Relaxed structures: Pnma LaRhO3(100) on Pm-3m SrTiO3(110)

1 cell of LaRhO3(100) on 2 of SrTiO3(110), with [001] along [1-10]; the film is strained by +0.1% and −1.0% in the plane and +0.5% along its normal. The learned potential PET-MAD placed the film on the substrate, for up to three pairs of terminations. DFT then relaxed up to 6 Å on each side of the interface, with the rest of the substrate held and the rest of the film rigid, and the same atoms of each slab alone.

The interface (16 La, 90 O, 16 Rh, 14 Sr and 14 Ti atoms), relaxed in r2SCAN+rVV10:
150
Lattice="0 5.5182 0 -7.804 0 0 0 0 56" pbc="T T F"
O -5.85 4.438 7.257
O -1.948 4.438 7.257
O -7.802 2.602 8.163
O -3.9 2.602 8.163
Sr -7.802 0.075 8.339
Sr -3.901 0.075 8.339
Ti -5.852 3.034 8.286
Ti -1.95 3.034 8.286
O -5.852 1.203 9.576
O -1.95 1.203 9.576
O -5.854 3.964 9.836
O -1.952 3.964 9.836
Ti -5.851 0.065 11.063
Ti -1.949 0.065 11.063
Sr -7.803 2.793 11.109
Sr -3.901 2.793 11.109
O -3.902 5.502 11.071
O 0 5.502 11.071
O -5.853 1.38 12.456
O -1.951 1.38 12.456
O -5.853 4.139 12.456
O -1.951 4.139 12.456
Sr -3.902 0 13.835
Sr 0 0 13.835
Ti -5.853 2.759 13.835
O -3.902 2.759 13.835
Ti -1.951 2.759 13.835
O 0 2.759 13.835
O -5.853 1.38 15.215
O -1.951 1.38 15.215
O -5.853 4.139 15.215
O -1.951 4.139 15.215
Ti -5.853 0 16.594
O -3.902 0 16.594
Ti -1.951 0 16.594
O 0 0 16.594
Sr -3.902 2.759 16.594
Sr 0 2.759 16.594
O -5.853 1.38 17.974
O -1.951 1.38 17.974
O -5.853 4.139 17.974
O -1.951 4.139 17.974
Sr -3.902 0 19.353
Sr 0 0 19.353
Ti -5.853 2.759 19.353
O -3.902 2.759 19.353
Ti -1.951 2.759 19.353
O 0 2.759 19.353
O -5.887 4.171 20.694
O -1.916 4.168 20.696
O -5.815 1.405 20.761
O -1.989 1.403 20.759
O 0 0.103 22.11
Sr -0.003 2.749 22.081
Sr -3.904 2.751 22.1
O -3.902 5.411 22.104
Ti -5.85 5.509 22.111
Ti -1.965 5.509 22.111
O -5.972 4.055 23.401
O -1.834 4.057 23.404
O -5.743 1.308 23.554
O -2.062 1.31 23.551
Sr -0.001 0.008 24.78
Ti -5.821 2.781 24.846
Ti -1.977 2.781 24.847
O -3.904 2.967 24.812
O -0.002 2.529 24.878
Sr -3.902 0.012 24.951
O -6.098 4.221 26.097
O -1.708 4.22 26.099
O -5.622 1.544 26.37
O -2.185 1.543 26.368
La 0 2.782 27.423
O -3.902 4.956 27.477
Rh -5.826 5.489 27.645
Rh -1.979 5.49 27.645
O 0 0.463 27.735
La -3.903 2.654 27.846
O -6.214 3.85 28.813
O -1.591 3.85 28.814
O -5.448 1.123 29.3
O -2.354 1.124 29.301
La -7.803 5.438 30.152
O -3.902 3.301 30.255
Rh -5.835 2.762 30.49
Rh -1.968 2.762 30.49
O 0.001 2.219 30.591
La -3.901 0.08 30.808
O -6.23 4.434 31.638
O -1.576 4.437 31.638
O -5.463 1.661 32.192
O -2.325 1.667 32.203
La -0.007 2.833 32.998
O -3.902 4.955 33.207
Rh -5.856 5.505 33.351
Rh -1.952 5.506 33.353
O -0.002 0.538 33.505
La -3.902 2.66 33.705
O -6.241 3.825 34.508
O -1.572 3.827 34.512
O -5.48 1.065 35.074
O -2.344 1.072 35.071
La -7.801 5.417 35.876
O -3.904 3.295 36.077
Rh -5.854 2.743 36.228
Rh -1.952 2.746 36.228
O -0.001 2.195 36.381
La -3.906 0.071 36.581
O -6.233 4.424 37.383
O -1.567 4.427 37.387
O -5.463 1.661 37.944
O -2.325 1.667 37.954
La -0.007 2.833 38.749
O -3.902 4.955 38.959
Rh -5.856 5.505 39.103
Rh -1.952 5.506 39.105
O -0.002 0.538 39.257
La -3.902 2.66 39.457
O -6.241 3.825 40.259
O -1.572 3.827 40.263
O -5.48 1.065 40.825
O -2.344 1.072 40.823
La -7.801 5.417 41.627
O -3.904 3.295 41.829
Rh -5.854 2.743 41.98
Rh -1.952 2.746 41.979
O -0.001 2.195 42.132
La -3.906 0.071 42.333
O -6.233 4.424 43.134
O -1.567 4.427 43.139
O -5.47 1.65 43.662
O -2.283 1.662 43.702
La -7.762 2.858 44.525
O -3.932 4.987 44.721
Rh -5.913 0.008 44.851
Rh -1.948 0.005 44.894
La -3.846 2.687 45.126
O -0.024 0.584 45.173
O -1.661 3.777 45.905
O -6.396 4.029 46.215
O -5.297 1.206 46.286
O -2.317 1.056 46.633
Rh -6.09 2.429 47.589
O -4.066 3.085 47.602
La -0.136 5.439 47.636
Rh -2.02 2.874 47.653
La -4.036 5.406 47.916
O -0.136 2.478 48.059
O -6.005 0.768 48.748
O -1.96 4.533 48.729

The strained slab of Pnma LaRhO3(100) alone (16 La, 48 O and 16 Rh atoms), relaxed in r2SCAN+rVV10:
80
Lattice="0 5.5182 0 -7.804 0 0 0 0 35.84" pbc="T T F"
O -2.014 1.791 6.843
O -5.736 3.54 6.834
O -3.802 5.268 7.486
La -7.737 2.679 7.627
Rh -1.93 0.129 7.928
O -7.664 0.384 8.025
La -3.825 2.685 7.966
Rh -5.631 5.198 8.001
O -1.616 3.824 8.963
O -6.421 3.942 9.285
O -5.333 1.23 9.416
O -2.239 1.02 9.673
O -3.882 3.332 10.423
La -0.05 5.456 10.463
Rh -5.801 2.768 10.735
Rh -1.955 2.764 10.696
O -7.777 2.235 10.881
La -3.947 0.099 11.069
O -6.218 4.426 11.911
O -1.612 4.413 11.896
O -5.462 1.664 12.447
O -2.324 1.671 12.457
La -0.006 2.836 13.252
O -3.901 4.959 13.461
Rh -5.855 5.508 13.606
Rh -1.952 5.509 13.608
O -0.001 0.542 13.76
La -3.901 2.663 13.96
O -6.24 3.828 14.762
O -1.571 3.831 14.766
O -5.479 1.069 15.328
O -2.342 1.075 15.326
La -7.8 5.42 16.131
O -3.903 3.298 16.332
Rh -5.853 2.747 16.483
Rh -1.951 2.749 16.483
O 0 2.198 16.635
La -3.905 0.074 16.836
O -6.232 4.428 17.637
O -1.567 4.431 17.642
O -5.462 1.664 18.198
O -2.324 1.671 18.208
La -0.006 2.836 19.003
O -3.901 4.959 19.213
Rh -5.855 5.508 19.357
Rh -1.952 5.509 19.359
O -0.001 0.542 19.511
La -3.901 2.663 19.711
O -6.24 3.828 20.513
O -1.571 3.831 20.517
O -5.479 1.069 21.079
O -2.342 1.075 21.077
La -7.8 5.42 21.882
O -3.903 3.298 22.083
Rh -5.853 2.747 22.234
Rh -1.951 2.749 22.234
O 0 2.198 22.387
La -3.905 0.074 22.587
O -6.232 4.428 23.389
O -1.567 4.431 23.393
O -5.469 1.653 23.916
O -2.282 1.665 23.957
La -7.761 2.861 24.779
O -3.931 4.99 24.975
Rh -5.912 0.011 25.105
Rh -1.947 0.009 25.149
O -0.023 0.588 25.428
La -3.845 2.69 25.38
O -1.66 3.78 26.159
O -5.296 1.21 26.541
O -6.395 4.032 26.47
O -2.316 1.06 26.887
Rh -6.089 2.432 27.844
Rh -2.019 2.878 27.907
O -4.065 3.088 27.857
La -0.135 5.442 27.89
La -4.035 5.409 28.17
O -0.135 2.481 28.313
O -6.004 0.771 29.002
O -1.959 4.537 28.983

The interface (16 La, 90 O, 16 Rh, 14 Sr and 14 Ti atoms), relaxed in r2SCAN+rVV10:
150
Lattice="0 5.5182 0 -7.804 0 0 0 0 56" pbc="T T F"
O -5.85 4.438 7.27
O -1.948 4.438 7.27
O -7.802 2.602 8.176
O -3.9 2.602 8.176
Ti -5.852 3.034 8.299
Ti -1.95 3.034 8.299
Sr -7.802 0.075 8.352
Sr -3.901 0.075 8.352
O -5.852 1.203 9.589
O -1.95 1.203 9.589
O -5.854 3.964 9.849
O -1.952 3.964 9.849
Ti -5.851 0.065 11.076
Ti -1.949 0.065 11.076
Sr -7.803 2.793 11.122
Sr -3.901 2.793 11.122
O -3.902 5.502 11.084
O 0 5.502 11.084
O -5.853 1.38 12.469
O -1.951 1.38 12.469
O -5.853 4.139 12.469
O -1.951 4.139 12.469
Sr -3.902 0 13.848
Sr 0 0 13.848
Ti -5.853 2.759 13.848
O -3.902 2.759 13.848
Ti -1.951 2.759 13.848
O 0 2.759 13.848
O -5.853 1.38 15.228
O -1.951 1.38 15.228
O -5.853 4.139 15.228
O -1.951 4.139 15.228
Ti -5.853 0 16.607
O -3.902 0 16.607
Ti -1.951 0 16.607
O 0 0 16.607
Sr -3.902 2.759 16.607
Sr 0 2.759 16.607
O -5.853 1.38 17.987
O -1.951 1.38 17.987
O -5.853 4.139 17.987
O -1.951 4.139 17.987
Sr -3.902 0 19.366
Sr 0 0 19.366
Ti -5.853 2.759 19.366
O -3.902 2.759 19.366
Ti -1.951 2.759 19.366
O 0 2.759 19.366
O -5.817 4.169 20.708
O -1.984 4.169 20.708
O -5.889 1.404 20.774
O -1.913 1.405 20.774
O -3.899 0.102 22.123
Sr -3.907 2.75 22.093
Sr -0.005 2.752 22.114
O -7.802 5.413 22.116
Ti -5.872 5.51 22.124
Ti -1.954 5.511 22.124
O -5.736 4.058 23.417
O -2.066 4.055 23.416
O -5.962 1.31 23.566
O -1.84 1.309 23.566
Sr -3.905 0.01 24.793
O 0 2.966 24.828
O -3.902 2.529 24.892
Ti -5.885 2.783 24.861
Ti -1.925 2.783 24.86
Sr -0.003 0.013 24.967
O -5.609 4.22 26.113
O -2.197 4.222 26.112
O -6.086 1.543 26.383
O -1.72 1.545 26.384
La -3.903 2.783 27.437
O -0.001 4.956 27.492
Rh -5.881 5.491 27.66
Rh -1.925 5.49 27.66
O -3.903 0.464 27.753
La -0.002 2.655 27.861
O -2.312 3.85 28.828
O -5.493 3.851 28.83
O -6.258 1.125 29.315
O -1.548 1.123 29.315
La -3.903 5.439 30.169
O -0.002 3.301 30.269
Rh -5.872 2.762 30.505
Rh -1.935 2.762 30.505
O -3.903 2.219 30.608
La -0.001 0.08 30.822
O -5.481 4.438 31.653
O -2.329 4.435 31.653
O -6.229 1.667 32.218
O -1.563 1.661 32.208
La -3.911 2.833 33.013
O -0.003 4.955 33.222
Rh -5.857 5.506 33.369
Rh -1.956 5.505 33.367
O -3.906 0.538 33.52
La -0.002 2.66 33.721
O -5.476 3.827 34.527
O -2.341 3.825 34.523
O -6.247 1.072 35.087
O -1.581 1.065 35.089
La -3.901 5.417 35.891
O -0.004 3.295 36.093
Rh -5.856 2.746 36.243
Rh -1.954 2.743 36.244
O -3.905 2.195 36.396
La -0.006 0.071 36.597
O -5.472 4.427 37.403
O -2.333 4.424 37.398
O -6.229 1.667 37.969
O -1.563 1.661 37.959
La -3.911 2.833 38.764
O -0.003 4.955 38.974
Rh -5.857 5.506 39.12
Rh -1.956 5.505 39.118
O -3.906 0.538 39.272
La -0.002 2.66 39.472
O -5.476 3.827 40.278
O -2.341 3.825 40.274
O -6.247 1.072 40.838
O -1.581 1.065 40.84
La -3.901 5.417 41.643
O -0.004 3.295 41.844
Rh -5.856 2.746 41.995
Rh -1.954 2.743 41.995
O -3.905 2.195 42.147
La -0.006 0.071 42.348
O -2.333 4.424 43.15
O -5.472 4.427 43.154
O -1.583 1.648 43.707
O -6.225 1.651 43.711
La -3.906 2.785 44.484
O -0.002 4.954 44.73
Rh -5.852 5.505 44.912
Rh -1.957 5.503 44.911
O -3.904 0.525 45.159
La -0.004 2.606 45.235
O -5.537 3.767 45.903
O -2.275 3.765 45.9
O -6.223 1.085 46.625
O -1.592 1.081 46.627
O -0.006 3.235 47.598
La -3.905 5.468 47.562
Rh -5.766 2.901 47.678
Rh -2.046 2.898 47.678
O -3.907 2.35 47.954
La -0.005 5.465 48.093
O -5.708 4.56 48.733
O -2.105 4.557 48.735

The strained slab of Pnma LaRhO3(100) alone (16 La, 48 O and 16 Rh atoms), relaxed in r2SCAN+rVV10:
80
Lattice="0 5.5182 0 -7.804 0 0 0 0 35.84" pbc="T T F"
O -6.005 1.871 6.869
O -1.804 1.871 6.868
La -3.905 2.825 7.47
O -0.002 5.149 7.673
Rh -5.939 0.21 7.922
Rh -1.87 0.21 7.921
O -3.905 0.621 8.061
La -0.003 2.775 8.064
O -5.481 3.875 9.005
O -2.328 3.875 9.004
O -6.186 1.032 9.695
O -1.62 1.031 9.693
La -3.903 5.392 10.378
O -0.002 3.282 10.478
Rh -5.852 2.755 10.7
Rh -1.955 2.754 10.699
O -3.904 2.209 10.884
La -0.001 0.033 11.118
O -5.489 4.413 11.9
O -2.321 4.41 11.899
O -1.563 1.667 12.447
O -6.23 1.673 12.457
La -3.912 2.839 13.252
O -0.003 4.961 13.461
Rh -5.857 5.512 13.608
Rh -1.956 5.51 13.606
O -3.906 0.544 13.76
La -0.002 2.666 13.96
O -5.476 3.833 14.766
O -2.341 3.83 14.762
O -6.248 1.078 15.326
O -1.581 1.071 15.328
La -3.901 5.422 16.131
O -0.004 3.301 16.331
Rh -1.954 2.749 16.483
Rh -5.857 2.751 16.483
O -3.905 2.2 16.635
La -0.006 0.076 16.836
O -5.472 4.433 17.642
O -2.333 4.43 17.637
O -6.23 1.673 18.208
O -1.563 1.667 18.198
La -3.912 2.839 19.003
O -0.003 4.961 19.213
Rh -5.857 5.512 19.359
Rh -1.956 5.51 19.357
O -3.906 0.544 19.511
La -0.002 2.666 19.711
O -5.476 3.833 20.517
O -2.341 3.83 20.513
O -6.248 1.078 21.077
O -1.581 1.071 21.079
La -3.901 5.422 21.882
O -0.004 3.301 22.083
Rh -1.954 2.749 22.234
Rh -5.857 2.751 22.234
O -3.905 2.2 22.387
La -0.006 0.076 22.587
O -5.472 4.433 23.393
O -2.333 4.43 23.389
O -1.583 1.654 23.946
O -6.225 1.657 23.95
La -3.906 2.791 24.723
O -0.003 4.96 24.969
Rh -5.853 5.511 25.151
Rh -1.957 5.509 25.15
O -3.904 0.531 25.398
La -0.005 2.612 25.474
O -5.537 3.773 26.142
O -2.275 3.771 26.139
O -6.223 1.091 26.864
O -1.592 1.087 26.866
O -0.006 3.241 27.837
La -3.906 5.474 27.801
Rh -5.766 2.906 27.917
Rh -2.047 2.904 27.917
O -3.908 2.356 28.193
La -0.005 5.471 28.332
O -5.708 4.566 28.972
O -2.106 4.563 28.974
